Relaxed point defects in GaAl7O12 (R-3)

Each is one defect in a periodic cell, named by the atoms that it adds and removes. Nearby atoms may have rearranged, and its site needn't be the most stable one. Unless it was free, the lattice is the bulk crystal's, which may come from another functional.

Li in place of one Ga atom (Al28Ga3LiO48, charge +2), loosely relaxed in r2SCAN:
80
Lattice="-4.7878 -8.2928 0 -9.5756 0 0 0 -5.5285 -8.7039" pbc="T T T"
Al -11.725 -12.451 -8.598
Al -7.163 -12.368 -8.516
Al -9.661 -8.371 -8.544
Al -4.786 -8.246 -8.456
O -9.588 -5.619 -8.073
O -8.795 -12.344 -7.654
O -11.052 -11.062 -7.65
O -8.81 -9.749 -7.662
O -8.865 -6.838 -7.692
O -1.521 -5.68 -7.711
O -6.163 -11.093 -7.581
O -4.086 -9.853 -7.616
O -11.249 -8.194 -7.605
O -6.504 -8.094 -7.613
O -3.791 -6.881 -7.611
O -6.485 -5.61 -7.587
Al -11.991 -9.703 -6.78
Al -7.201 -9.607 -6.761
Al -4.736 -5.517 -6.753
Li -9.601 -5.493 -6.314
Ga -9.567 -11.041 -6.21
Al -2.347 -6.976 -6.194
Al -7.137 -6.818 -6.172
Al -4.89 -10.953 -6.11
O -12.732 -10.994 -5.521
O -7.949 -8.337 -5.49
O -3.261 -5.507 -5.485
O -7.846 -10.897 -5.425
O -10.551 -9.624 -5.42
O -5.756 -9.564 -5.429
O -3.156 -8.441 -5.443
O -5.466 -6.774 -5.437
O -5.517 -4.3 -5.414
O -10.377 -6.814 -5.297
O -8.053 -5.526 -5.339
O -0.719 -4.148 -5.327
Al -9.576 -8.253 -4.587
Al -4.778 -8.251 -4.561
Al -7.192 -4.141 -4.585
Al -2.369 -4.133 -4.58
Al -11.975 -9.639 -4.113
Al -7.164 -9.638 -4.097
Al -9.57 -5.514 -4.088
Al -4.784 -5.52 -4.105
O -13.641 -9.578 -3.308
O -8.804 -9.487 -3.288
O -6.267 -8.23 -3.289
O -4.008 -6.997 -3.292
O -3.826 -4.194 -3.264
O -6.517 -2.853 -3.299
O -11.037 -8.314 -3.217
O -8.832 -6.999 -3.238
O -11.235 -5.393 -3.22
O -6.413 -5.379 -3.221
O -8.647 -4.135 -3.232
O -1.691 -2.849 -3.239
Al -11.941 -6.909 -2.485
Al -7.181 -6.865 -2.45
Al -9.597 -2.76 -2.463
Ga -4.79 -2.74 -2.502
Al -7.22 -4.108 -1.95
Al -9.52 -8.262 -1.949
Ga -4.785 -8.291 -1.877
Al -2.385 -4.162 -1.926
O -7.856 -8.165 -1.083
O -10.424 -6.875 -1.127
O -7.883 -5.614 -1.082
O -10.309 -4.068 -1.094
O -5.604 -3.942 -1.054
O -8.129 -2.718 -1.087
O -0.8 -1.583 -1.126
O -12.615 -8.162 -1.039
O -5.69 -6.818 -1.039
O -3.153 -5.687 -1.004
O -3.326 -2.82 -1.045
O -5.462 -1.423 -1.042
Al -4.844 -5.359 -0.335
Al -7.115 -1.395 -0.291
Al -2.433 -1.433 -0.289
Al -9.514 -5.508 -0.243

Li in place of one Ga atom (Al28Ga3LiO48, charge -1, atomic moments summing to 0.9 μB), loosely relaxed in r2SCAN:
80
Lattice="-4.7878 -8.2928 0 -9.5756 0 0 0 -5.5285 -8.7039" pbc="T T T"
Al -11.972 -12.439 -8.45
Al -7.185 -12.436 -8.451
Al -4.786 -8.295 -8.481
Al -9.564 -8.285 -8.444
O -13.594 -12.217 -7.66
O -8.566 -6.994 -7.662
O -1.786 -5.657 -7.653
O -8.859 -12.357 -7.647
O -6.263 -11.06 -7.602
O -11.063 -11.028 -7.646
O -8.806 -9.784 -7.647
O -4.058 -9.765 -7.621
O -11.226 -8.184 -7.599
O -6.413 -8.19 -7.622
O -3.872 -6.926 -7.618
O -6.443 -5.629 -7.603
Li -9.553 -5.544 -6.897
Al -11.993 -9.661 -6.775
Al -7.155 -9.658 -6.779
Al -4.789 -5.555 -6.775
Al -4.794 -11.13 -6.293
Al -7.244 -6.876 -6.305
Al -2.328 -6.881 -6.288
Ga -9.575 -11.056 -6.232
O -12.698 -10.948 -5.46
O -7.918 -8.411 -5.458
O -3.328 -5.527 -5.458
O -7.86 -10.943 -5.41
O -5.707 -9.679 -5.447
O -10.535 -9.631 -5.41
O -3.133 -8.4 -5.448
O -10.349 -6.837 -5.357
O -5.531 -6.809 -5.448
O -8.053 -5.544 -5.358
O -5.544 -4.309 -5.409
O -0.748 -4.201 -5.347
Al -9.568 -8.271 -4.581
Al -4.789 -8.295 -4.608
Al -2.386 -4.17 -4.582
Al -7.204 -4.147 -4.582
Al -9.574 -5.529 -4.216
Al -11.985 -9.653 -4.122
Al -7.156 -9.67 -4.125
Al -4.798 -5.554 -4.123
O -13.641 -9.593 -3.301
O -8.816 -9.512 -3.293
O -6.275 -8.271 -3.3
O -8.853 -7.014 -3.263
O -4.025 -7.017 -3.301
O -11.223 -5.413 -3.264
O -8.649 -4.161 -3.262
O -3.831 -4.194 -3.292
O -6.505 -2.878 -3.294
O -11.049 -8.309 -3.229
O -6.433 -5.417 -3.232
O -1.67 -2.86 -3.226
Ga -4.789 -2.764 -2.478
Al -11.955 -6.894 -2.423
Al -7.206 -6.91 -2.424
Al -9.564 -2.789 -2.421
Al -9.585 -8.272 -1.929
Ga -4.785 -8.295 -1.872
Al -7.195 -4.166 -1.931
Al -2.371 -4.151 -1.928
O -12.641 -8.173 -1.068
O -7.919 -8.192 -1.122
O -10.501 -6.896 -1.087
O -5.756 -6.867 -1.07
O -7.929 -5.65 -1.086
O -3.13 -5.635 -1.124
O -10.298 -4.043 -1.085
O -5.548 -4.048 -1.062
O -8.099 -2.769 -1.125
O -3.298 -2.784 -1.06
O -0.754 -1.551 -1.067
O -5.516 -1.468 -1.06
Al -9.578 -5.527 -0.234
Al -4.775 -5.521 -0.231
Al -7.182 -1.405 -0.224
Al -2.406 -1.379 -0.23

Li in place of one Ga atom (Al28Ga3LiO48, charge +1, atomic moments summing to 0.9 μB), loosely relaxed in r2SCAN:
80
Lattice="-4.7878 -8.2928 0 -9.5756 0 0 0 -5.5285 -8.7039" pbc="T T T"
Al -11.945 -12.423 -8.476
Al -9.554 -8.278 -8.468
Al -4.797 -8.273 -8.487
Al -7.188 -12.313 -8.433
O -13.572 -12.16 -7.709
O -11.064 -10.995 -7.668
O -6.25 -10.943 -7.667
O -8.826 -9.769 -7.659
O -8.548 -7.009 -7.667
O -8.849 -12.342 -7.636
O -4.033 -9.709 -7.64
O -6.409 -8.169 -7.616
O -11.21 -8.056 -7.591
O -3.764 -6.863 -7.633
O -6.446 -5.619 -7.604
O -1.54 -5.16 -7.017
Li -9.279 -5.499 -6.918
Al -11.974 -9.634 -6.784
Al -7.189 -9.632 -6.788
Al -4.797 -5.548 -6.775
Al -4.79 -11.02 -6.427
Al -7.227 -6.883 -6.282
Ga -9.602 -11.074 -6.244
Al -2.363 -6.899 -6.196
O -1.042 -4.362 -5.81
O -12.757 -10.968 -5.493
O -5.716 -9.708 -5.458
O -7.925 -8.423 -5.456
O -5.546 -6.833 -5.453
O -7.894 -10.945 -5.422
O -10.563 -9.65 -5.417
O -3.142 -8.415 -5.441
O -8.127 -5.571 -5.363
O -3.395 -5.565 -5.419
O -5.583 -4.323 -5.418
O -10.364 -6.912 -5.259
Al -9.549 -8.365 -4.552
Al -4.81 -8.313 -4.602
Al -7.249 -4.166 -4.615
Al -2.501 -4.187 -4.588
Al -12.013 -9.676 -4.123
Al -7.155 -9.697 -4.137
Al -9.528 -5.674 -4.119
Al -4.843 -5.582 -4.122
O -13.659 -9.608 -3.305
O -8.803 -9.547 -3.264
O -6.284 -8.299 -3.29
O -4.042 -7.039 -3.297
O -11.212 -5.425 -3.331
O -8.719 -4.187 -3.335
O -3.857 -4.22 -3.3
O -6.547 -2.899 -3.311
O -1.656 -2.92 -3.313
O -11.05 -8.335 -3.221
O -8.824 -7.089 -3.199
O -6.461 -5.435 -3.227
Al -9.573 -2.808 -2.453
Ga -4.825 -2.793 -2.503
Al -11.96 -6.91 -2.438
Al -7.171 -6.929 -2.398
Al -2.369 -4.177 -1.971
Al -9.557 -8.282 -1.88
Ga -4.778 -8.3 -1.88
Al -7.2 -4.171 -1.943
O -3.112 -5.641 -1.166
O -8.114 -2.77 -1.15
O -12.636 -8.179 -1.076
O -10.49 -6.89 -1.096
O -7.939 -5.645 -1.096
O -10.313 -4.024 -1.109
O -5.551 -4.035 -1.094
O -3.315 -2.837 -1.102
O -7.845 -8.201 -1
O -5.749 -6.882 -1.029
O -5.496 -1.468 -1.046
O -0.776 -1.525 -1.041
Al -4.751 -5.495 -0.305
Al -2.456 -1.509 -0.328
Al -9.588 -5.505 -0.243
Al -7.175 -1.4 -0.237

Li in place of one Ga atom (Al28Ga3LiO48, charge +3, atomic moments summing to 0.9 μB), loosely relaxed in r2SCAN:
80
Lattice="-4.7878 -8.2928 0 -9.5756 0 0 0 -5.5285 -8.7039" pbc="T T T"
Al -11.726 -12.45 -8.596
Al -7.164 -12.364 -8.516
Al -9.663 -8.372 -8.543
Al -4.785 -8.25 -8.456
O -9.594 -5.618 -8.07
O -8.796 -12.343 -7.655
O -11.048 -11.064 -7.653
O -8.811 -9.748 -7.661
O -8.887 -6.835 -7.671
O -1.515 -5.674 -7.702
O -6.16 -11.099 -7.577
O -4.084 -9.856 -7.618
O -11.253 -8.19 -7.6
O -6.503 -8.091 -7.616
O -3.793 -6.88 -7.616
O -6.495 -5.61 -7.581
Al -11.989 -9.711 -6.79
Al -7.2 -9.611 -6.768
Al -4.738 -5.51 -6.756
Li -9.606 -5.514 -6.305
Ga -9.565 -11.042 -6.215
Al -2.384 -6.99 -6.216
Al -7.12 -6.83 -6.185
Al -4.89 -10.942 -6.123
O -12.733 -11.012 -5.53
O -7.95 -8.333 -5.498
O -3.258 -5.512 -5.491
O -7.847 -10.897 -5.423
O -10.552 -9.623 -5.421
O -5.758 -9.562 -5.432
O -3.16 -8.451 -5.445
O -5.462 -6.771 -5.439
O -5.518 -4.3 -5.413
O -10.404 -6.83 -5.271
O -8.061 -5.54 -5.332
O -0.721 -4.147 -5.304
Al -9.553 -8.28 -4.584
Al -4.781 -8.251 -4.561
Al -7.18 -4.139 -4.574
Al -2.395 -4.137 -4.579
Al -11.981 -9.642 -4.124
Al -7.157 -9.632 -4.104
Al -4.784 -5.524 -4.103
Al -9.574 -5.495 -4.046
O -13.637 -9.577 -3.312
O -8.798 -9.484 -3.285
O -6.265 -8.226 -3.292
O -8.825 -6.997 -3.254
O -4.005 -6.999 -3.295
O -3.823 -4.195 -3.264
O -6.513 -2.843 -3.299
O -11.037 -8.296 -3.235
O -11.237 -5.397 -3.223
O -6.414 -5.373 -3.226
O -8.64 -4.129 -3.23
O -1.679 -2.845 -3.241
Al -11.953 -6.901 -2.468
Al -9.583 -2.754 -2.453
Ga -4.787 -2.74 -2.503
Al -7.17 -6.862 -2.447
Al -9.511 -8.261 -1.936
Ga -4.787 -8.287 -1.879
Al -2.385 -4.165 -1.918
Al -7.217 -4.103 -1.94
O -7.854 -8.159 -1.085
O -10.424 -6.877 -1.132
O -7.882 -5.612 -1.085
O -10.306 -4.067 -1.097
O -5.601 -3.939 -1.055
O -8.13 -2.714 -1.082
O -0.801 -1.58 -1.128
O -12.614 -8.164 -1.042
O -5.691 -6.815 -1.043
O -3.149 -5.688 -1.006
O -3.324 -2.82 -1.048
O -5.462 -1.419 -1.05
Al -4.842 -5.36 -0.34
Al -7.112 -1.397 -0.298
Al -2.435 -1.429 -0.3
Al -9.513 -5.508 -0.246

Ni in place of one Al atom (Al27Ga4NiO48, charge -1, atomic moments summing to 2 μB), relaxed in r2SCAN:
80
Lattice="-4.7878 -8.2928 0 -9.5756 0 0 0 -5.5285 -8.7039" pbc="T T T"
Al -11.945 -12.438 -8.473
Al -7.186 -12.428 -8.471
Al -9.59 -8.316 -8.473
Al -4.788 -8.288 -8.47
O -8.844 -12.361 -7.655
O -11.088 -11.045 -7.654
O -8.93 -9.799 -7.691
O -6.391 -8.066 -7.652
O -13.577 -12.292 -7.646
O -6.175 -11.166 -7.635
O -4.064 -9.774 -7.618
O -11.245 -8.18 -7.602
O -8.62 -6.964 -7.646
O -3.857 -6.912 -7.619
O -1.711 -5.658 -7.645
O -6.446 -5.607 -7.602
Al -11.986 -9.682 -6.78
Ni -7.167 -9.672 -6.803
Ga -9.564 -5.526 -6.831
Al -4.791 -5.535 -6.78
Al -4.817 -11.035 -6.286
Al -7.161 -6.948 -6.291
Al -2.405 -6.922 -6.284
Ga -9.546 -11.034 -6.248
O -12.701 -10.952 -5.459
O -3.317 -5.531 -5.457
O -5.654 -9.682 -5.375
O -10.541 -9.624 -5.413
O -7.934 -8.35 -5.392
O -3.134 -8.408 -5.44
O -10.344 -6.806 -5.407
O -5.505 -6.806 -5.438
O -8.082 -5.553 -5.412
O -5.539 -4.304 -5.418
O -0.722 -4.241 -5.403
O -7.894 -10.988 -5.346
Al -9.572 -8.269 -4.582
Al -4.781 -8.293 -4.58
Al -7.198 -4.151 -4.598
Al -2.38 -4.173 -4.577
Al -7.16 -9.669 -4.172
Al -11.982 -9.663 -4.124
Al -9.569 -5.529 -4.125
Al -4.795 -5.548 -4.125
O -13.619 -9.592 -3.275
O -8.815 -9.503 -3.285
O -11.043 -8.293 -3.255
O -6.269 -8.274 -3.292
O -4.018 -7.016 -3.304
O -11.224 -5.419 -3.27
O -6.442 -5.414 -3.251
O -8.649 -4.159 -3.266
O -3.834 -4.215 -3.266
O -6.506 -2.882 -3.292
O -8.857 -6.999 -3.246
O -1.667 -2.877 -3.242
Ga -4.784 -2.759 -2.482
Al -11.958 -6.903 -2.427
Al -7.188 -6.91 -2.43
Al -9.578 -2.784 -2.429
Al -9.569 -8.275 -1.934
Ga -4.783 -8.306 -1.881
Al -7.191 -4.158 -1.921
Al -2.389 -4.15 -1.932
O -12.637 -8.181 -1.072
O -7.906 -8.186 -1.106
O -10.498 -6.898 -1.097
O -5.738 -6.876 -1.094
O -7.923 -5.649 -1.09
O -3.132 -5.649 -1.112
O -10.315 -4.049 -1.118
O -5.55 -4.043 -1.054
O -8.109 -2.763 -1.107
O -3.301 -2.787 -1.055
O -0.762 -1.554 -1.062
O -5.505 -1.454 -1.084
Al -9.585 -5.521 -0.238
Al -4.784 -5.525 -0.231
Al -7.155 -1.396 -0.235
Al -2.416 -1.388 -0.234

Ni in place of one Al atom (Al27Ga4NiO48, charge -3), loosely relaxed in r2SCAN:
80
Lattice="-4.7878 -8.2928 0 -9.5756 0 0 0 -5.5285 -8.7039" pbc="T T T"
Al -11.943 -12.423 -8.481
Al -7.181 -12.394 -8.478
Al -9.564 -8.313 -8.452
Al -4.78 -8.301 -8.493
O -8.86 -12.367 -7.698
O -8.613 -6.91 -7.699
O -1.717 -5.634 -7.671
O -13.587 -12.273 -7.64
O -6.234 -11.057 -7.615
O -11.063 -11.029 -7.635
O -8.797 -9.772 -7.647
O -4.039 -9.799 -7.625
O -11.195 -8.163 -7.562
O -6.423 -8.16 -7.637
O -3.859 -6.913 -7.627
O -6.44 -5.612 -7.606
Al -11.986 -9.651 -6.768
Ga -9.583 -5.517 -6.837
Al -4.765 -5.532 -6.79
Al -7.16 -9.656 -6.582
Al -4.781 -11.03 -6.292
Al -7.159 -6.894 -6.317
Al -2.416 -6.925 -6.296
Ga -9.574 -11.035 -6.226
O -7.873 -11.046 -5.558
O -5.629 -9.659 -5.555
O -7.978 -8.295 -5.603
O -12.678 -10.949 -5.463
O -3.165 -8.404 -5.454
O -5.514 -6.802 -5.461
O -3.313 -5.532 -5.491
O -10.549 -9.591 -5.434
O -10.344 -6.771 -5.438
O -8.072 -5.514 -5.438
O -5.541 -4.314 -5.432
O -0.711 -4.227 -5.419
Al -9.497 -8.204 -4.673
Al -4.909 -8.368 -4.578
Al -7.179 -4.133 -4.588
Al -2.39 -4.085 -4.577
Al -11.968 -9.608 -4.112
Al -4.787 -5.598 -4.146
Al -9.58 -5.478 -4.124
O -13.634 -9.611 -3.301
O -9.119 -9.218 -3.303
O -6.215 -8.178 -3.251
O -4.029 -7.022 -3.307
O -8.846 -6.893 -3.275
O -11.195 -5.463 -3.258
O -6.426 -5.394 -3.26
O -3.796 -4.361 -3.29
O -8.599 -4.142 -3.271
O -6.462 -2.858 -3.305
Ni -7.488 -9.963 -3.23
O -11.167 -8.215 -3.243
O -1.512 -3.09 -3.203
Ga -4.623 -2.724 -2.612
Al -7.203 -6.899 -2.457
Al -12.008 -6.871 -2.442
Al -9.521 -2.787 -2.414
Ga -4.805 -8.278 -1.906
Al -9.649 -8.221 -1.94
Al -2.344 -4.173 -1.917
Al -7.124 -4.132 -1.942
O -12.653 -8.17 -1.057
O -7.932 -8.129 -1.104
O -10.507 -6.867 -1.068
O -3.123 -5.659 -1.093
O -7.899 -5.61 -1.094
O -5.516 -4.034 -1.069
O -8.074 -2.757 -1.12
O -0.723 -1.556 -1.051
O -5.729 -6.842 -1.042
O -10.261 -4.061 -1.044
O -5.497 -1.442 -1.039
O -3.228 -2.901 -0.879
Al -2.419 -1.377 -0.301
Al -9.538 -5.518 -0.213
Al -4.78 -5.49 -0.224
Al -7.147 -1.398 -0.247

Ni in place of one Al atom (Al27Ga4NiO48, charge -2, atomic moments summing to 1 μB), loosely relaxed in r2SCAN:
80
Lattice="-4.7878 -8.2928 0 -9.5756 0 0 0 -5.5285 -8.7039" pbc="T T T"
Al -11.936 -12.413 -8.463
Al -7.188 -12.442 -8.462
Al -9.585 -8.301 -8.461
Al -4.797 -8.278 -8.456
O -8.969 -9.793 -7.705
O -8.842 -12.357 -7.648
O -13.545 -12.295 -7.636
O -6.124 -11.294 -7.614
O -11.089 -11.029 -7.649
O -4.067 -9.77 -7.611
O -11.249 -8.179 -7.593
O -6.352 -7.93 -7.641
O -8.625 -6.946 -7.637
O -3.851 -6.899 -7.608
O -1.707 -5.674 -7.637
O -6.446 -5.55 -7.598
Ni -7.096 -9.66 -7.137
Al -11.984 -9.685 -6.77
Ga -9.558 -5.504 -6.819
Al -4.808 -5.519 -6.769
Al -4.847 -11.019 -6.267
Al -7.176 -6.983 -6.266
Al -2.406 -6.913 -6.275
Ga -9.476 -10.993 -6.238
O -12.706 -10.945 -5.447
O -5.642 -9.662 -5.375
O -10.546 -9.616 -5.404
O -3.135 -8.399 -5.433
O -10.35 -6.794 -5.392
O -5.506 -6.786 -5.421
O -8.08 -5.544 -5.396
O -3.316 -5.526 -5.442
O -5.531 -4.284 -5.405
O -0.714 -4.241 -5.375
O -7.966 -8.295 -5.319
O -7.931 -11.025 -5.246
Al -9.582 -8.256 -4.565
Al -4.788 -8.288 -4.577
Al -7.19 -4.142 -4.592
Al -2.378 -4.17 -4.548
Al -7.177 -9.65 -4.273
Al -11.982 -9.657 -4.119
Al -9.564 -5.517 -4.111
Al -4.795 -5.539 -4.116
O -13.613 -9.589 -3.263
O -8.82 -9.484 -3.266
O -6.268 -8.271 -3.291
O -4.014 -7.011 -3.3
O -11.224 -5.418 -3.256
O -6.503 -2.873 -3.28
O -11.049 -8.281 -3.25
O -8.869 -6.974 -3.208
O -6.442 -5.404 -3.242
O -3.839 -4.233 -3.221
O -8.644 -4.148 -3.249
O -1.666 -2.87 -3.232
Ga -4.773 -2.744 -2.483
Al -11.962 -6.896 -2.415
Al -7.182 -6.906 -2.429
Al -9.588 -2.778 -2.425
Al -9.561 -8.263 -1.929
Ga -4.787 -8.306 -1.888
Al -7.19 -4.146 -1.896
Al -2.392 -4.14 -1.923
O -12.639 -8.169 -1.074
O -7.9 -8.182 -1.092
O -10.497 -6.887 -1.091
O -5.733 -6.877 -1.106
O -7.919 -5.647 -1.078
O -3.129 -5.642 -1.098
O -10.318 -4.042 -1.122
O -8.108 -2.741 -1.095
O -0.761 -1.548 -1.052
O -5.501 -1.435 -1.091
O -5.548 -4.037 -1.037
O -3.302 -2.779 -1.041
Al -9.59 -5.51 -0.227
Al -4.785 -5.537 -0.209
Al -7.143 -1.356 -0.218
Al -2.415 -1.389 -0.222

Ni in place of one Al atom (Al27Ga4NiO48, atomic moments summing to 1 μB), relaxed in r2SCAN:
80
Lattice="-4.7878 -8.2928 0 -9.5756 0 0 0 -5.5285 -8.7039" pbc="T T T"
Al -11.95 -12.433 -8.471
Al -7.196 -12.423 -8.471
Al -9.582 -8.316 -8.476
Al -4.786 -8.295 -8.47
O -8.85 -12.353 -7.653
O -8.809 -9.782 -7.65
O -8.61 -6.97 -7.656
O -13.607 -12.27 -7.637
O -6.253 -11.072 -7.583
O -11.061 -11.033 -7.648
O -4.061 -9.772 -7.611
O -11.229 -8.176 -7.597
O -6.433 -8.183 -7.616
O -3.864 -6.918 -7.62
O -6.439 -5.642 -7.624
O -1.716 -5.642 -7.642
Al -11.977 -9.667 -6.776
Al -7.171 -9.671 -6.773
Ga -9.556 -5.54 -6.835
Al -4.788 -5.536 -6.782
Al -4.775 -11.03 -6.282
Al -7.149 -6.931 -6.297
Al -2.422 -6.914 -6.289
Ga -9.572 -11.058 -6.226
O -12.695 -10.944 -5.461
O -7.915 -8.411 -5.462
O -8.026 -5.533 -5.497
O -3.323 -5.523 -5.46
O -7.853 -10.947 -5.409
O -5.708 -9.665 -5.439
O -10.531 -9.623 -5.415
O -3.138 -8.405 -5.441
O -10.334 -6.825 -5.436
O -5.505 -6.812 -5.449
O -5.546 -4.312 -5.422
O -0.73 -4.235 -5.395
Al -9.563 -8.268 -4.584
Al -4.787 -8.291 -4.585
Al -7.209 -4.159 -4.595
Al -2.392 -4.176 -4.553
Ni -9.581 -5.527 -4.162
Al -11.983 -9.656 -4.119
Al -7.16 -9.673 -4.117
Al -4.801 -5.546 -4.121
O -13.642 -9.587 -3.297
O -8.816 -9.492 -3.285
O -6.28 -8.269 -3.296
O -8.837 -7.019 -3.28
O -4.04 -7.016 -3.295
O -6.449 -5.413 -3.252
O -3.86 -4.182 -3.285
O -8.629 -4.125 -3.272
O -6.509 -2.874 -3.289
O -11.045 -8.29 -3.247
O -11.328 -5.399 -3.235
O -1.671 -2.871 -3.243
Ga -4.795 -2.753 -2.476
Al -11.972 -6.898 -2.426
Al -7.188 -6.896 -2.425
Al -9.583 -2.776 -2.428
Al -9.595 -8.278 -1.918
Ga -4.792 -8.293 -1.876
Al -7.187 -4.154 -1.928
Al -2.392 -4.159 -1.915
O -12.648 -8.177 -1.066
O -7.919 -8.179 -1.11
O -10.502 -6.894 -1.094
O -5.751 -6.86 -1.061
O -7.926 -5.641 -1.094
O -3.146 -5.644 -1.087
O -10.302 -4.044 -1.09
O -8.11 -2.762 -1.112
O -3.304 -2.785 -1.052
O -5.516 -1.471 -1.061
O -0.764 -1.547 -1.065
O -5.556 -4.045 -1.048
Al -9.576 -5.528 -0.24
Al -4.783 -5.51 -0.229
Al -7.172 -1.4 -0.243
Al -2.416 -1.382 -0.239

Fe in place of one Al atom (Al27FeGa4O48, charge -1, atomic moments summing to 3.9 μB), loosely relaxed in r2SCAN:
80
Lattice="-4.7878 -8.2928 0 -9.5756 0 0 0 -5.5285 -8.7039" pbc="T T T"
Al -11.944 -12.435 -8.469
Al -7.189 -12.444 -8.475
Al -9.607 -8.3 -8.485
Al -4.781 -8.286 -8.476
O -8.844 -12.357 -7.651
O -11.09 -11.045 -7.652
O -8.966 -9.79 -7.71
O -6.375 -8.021 -7.665
O -13.568 -12.298 -7.642
O -6.152 -11.218 -7.633
O -4.068 -9.775 -7.615
O -11.252 -8.18 -7.603
O -8.616 -6.967 -7.648
O -3.857 -6.911 -7.619
O -1.709 -5.667 -7.646
O -6.448 -5.596 -7.596
Fe -7.177 -9.657 -6.888
Al -11.987 -9.683 -6.781
Ga -9.564 -5.53 -6.83
Al -4.79 -5.533 -6.778
Al -4.803 -11.041 -6.277
Al -7.16 -6.942 -6.282
Al -2.407 -6.924 -6.282
Ga -9.543 -11.037 -6.237
O -12.692 -10.953 -5.455
O -3.317 -5.531 -5.456
O -5.653 -9.697 -5.366
O -10.538 -9.623 -5.414
O -3.136 -8.41 -5.441
O -7.936 -8.333 -5.369
O -10.345 -6.805 -5.408
O -5.502 -6.806 -5.435
O -8.081 -5.551 -5.408
O -5.537 -4.305 -5.413
O -0.719 -4.244 -5.4
O -7.895 -10.996 -5.331
Al -9.571 -8.265 -4.578
Al -4.783 -8.3 -4.581
Al -7.194 -4.151 -4.595
Al -2.381 -4.177 -4.575
Al -7.162 -9.672 -4.17
Al -11.98 -9.66 -4.121
Al -4.795 -5.55 -4.123
Al -9.568 -5.529 -4.123
O -13.616 -9.595 -3.27
O -8.815 -9.5 -3.281
O -11.045 -8.292 -3.253
O -6.269 -8.276 -3.291
O -4.018 -7.019 -3.306
O -11.224 -5.419 -3.271
O -8.647 -4.158 -3.264
O -3.836 -4.221 -3.258
O -6.504 -2.882 -3.291
O -8.856 -6.995 -3.24
O -6.443 -5.416 -3.249
O -1.668 -2.877 -3.24
Ga -4.783 -2.758 -2.483
Al -11.958 -6.901 -2.429
Al -7.186 -6.911 -2.428
Al -9.58 -2.785 -2.43
Al -9.57 -8.272 -1.938
Ga -4.783 -8.307 -1.885
Al -7.189 -4.159 -1.925
Al -2.392 -4.15 -1.934
O -12.639 -8.175 -1.072
O -7.909 -8.186 -1.103
O -10.499 -6.897 -1.099
O -5.736 -6.879 -1.095
O -7.921 -5.645 -1.085
O -3.129 -5.649 -1.108
O -10.32 -4.05 -1.125
O -8.108 -2.767 -1.1
O -3.303 -2.786 -1.054
O -0.768 -1.551 -1.066
O -5.503 -1.449 -1.092
O -5.556 -4.046 -1.046
Al -9.592 -5.523 -0.243
Al -4.778 -5.532 -0.228
Al -7.152 -1.382 -0.244
Al -2.419 -1.389 -0.234

Fe in place of one Al atom (Al27FeGa4O48, charge +1, atomic moments summing to 1.9 μB), loosely relaxed in r2SCAN:
80
Lattice="-4.7878 -8.2928 0 -9.5756 0 0 0 -5.5285 -8.7039" pbc="T T T"
Al -11.939 -12.435 -8.471
Al -7.201 -12.414 -8.468
Al -9.589 -8.322 -8.47
Al -4.788 -8.293 -8.464
O -8.855 -12.354 -7.651
O -8.812 -9.781 -7.651
O -13.596 -12.268 -7.643
O -6.247 -11.072 -7.585
O -11.063 -11.032 -7.65
O -4.056 -9.775 -7.616
O -11.229 -8.167 -7.586
O -6.44 -8.185 -7.617
O -8.614 -6.972 -7.645
O -3.871 -6.915 -7.617
O -6.464 -5.639 -7.59
O -1.729 -5.64 -7.644
Ga -9.574 -5.532 -6.907
Al -11.977 -9.666 -6.778
Al -7.172 -9.673 -6.777
Al -4.794 -5.536 -6.778
Al -4.772 -11.018 -6.291
Al -7.156 -6.943 -6.291
Al -2.438 -6.916 -6.291
Ga -9.576 -11.056 -6.235
O -12.7 -10.952 -5.453
O -7.924 -8.405 -5.454
O -3.32 -5.521 -5.453
O -7.859 -10.937 -5.413
O -5.712 -9.666 -5.439
O -10.539 -9.628 -5.414
O -3.139 -8.407 -5.439
O -10.327 -6.806 -5.422
O -5.516 -6.808 -5.439
O -8.089 -5.535 -5.423
O -5.544 -4.312 -5.414
O -0.739 -4.247 -5.418
Al -9.57 -8.294 -4.585
Al -4.789 -8.293 -4.585
Al -2.406 -4.15 -4.578
Al -7.182 -4.138 -4.586
Fe -9.573 -5.524 -4.184
Al -11.99 -9.656 -4.116
Al -7.159 -9.666 -4.116
Al -4.794 -5.554 -4.118
O -13.645 -9.597 -3.294
O -8.816 -9.49 -3.279
O -11.033 -8.295 -3.25
O -6.278 -8.266 -3.294
O -8.844 -6.987 -3.284
O -4.024 -7.018 -3.295
O -11.228 -5.428 -3.285
O -8.672 -4.164 -3.292
O -3.824 -4.2 -3.28
O -6.521 -2.883 -3.279
O -6.448 -5.404 -3.247
O -1.67 -2.879 -3.25
Ga -4.788 -2.76 -2.474
Al -11.962 -6.919 -2.421
Al -7.174 -6.896 -2.414
Al -9.594 -2.767 -2.414
Al -9.594 -8.293 -1.902
Ga -4.787 -8.293 -1.877
Al -7.166 -4.159 -1.902
Al -2.389 -4.135 -1.907
O -12.643 -8.182 -1.062
O -7.918 -8.171 -1.116
O -10.498 -6.901 -1.094
O -5.745 -6.86 -1.059
O -7.926 -5.638 -1.096
O -3.122 -5.645 -1.115
O -10.306 -4.046 -1.095
O -8.116 -2.772 -1.119
O -3.303 -2.776 -1.053
O -5.519 -1.474 -1.052
O -0.764 -1.546 -1.059
O -5.54 -4.044 -1.049
Al -9.577 -5.528 -0.238
Al -4.77 -5.508 -0.24
Al -7.174 -1.408 -0.242
Al -2.421 -1.377 -0.241
